Relaxed structures: P4/mmm TiAlN2(001) [rock salt (100)] on P-6m2 WC(10-10)

1 cell of TiAlN2(001) on 1 of WC(10-10), with [010] along [0001]; the film is strained by −0.6% and −3.1% in the plane and +1.8% along its normal. The learned potential PET-MAD placed the film on the substrate, for up to three pairs of terminations. DFT then relaxed up to 6 Å on each side of the interface, with the rest of the substrate held and the rest of the film rigid, and the same atoms of each slab alone.

The strained slab of P4/mmm TiAlN2(001) [rock salt (100)] alone (3 Al, 6 N and 3 Ti atoms), relaxed in r2SCAN+rVV10:
12
Lattice="2.8329 0 0 0 2.9049 0 0 0 24" pbc="T T F"
N 1.426 2.901 6.625
Ti 0.009 1.449 6.667
N 0.009 1.449 8.741
Al 1.425 2.901 8.742
Ti 0.009 1.449 10.878
N 1.426 2.901 10.873
N 0.009 1.449 13.005
Al 1.426 2.901 13.005
Ti 0.01 1.448 15.118
N 1.426 2.901 15.116
Al 1.425 2.904 17.224
N 0.005 1.449 17.309
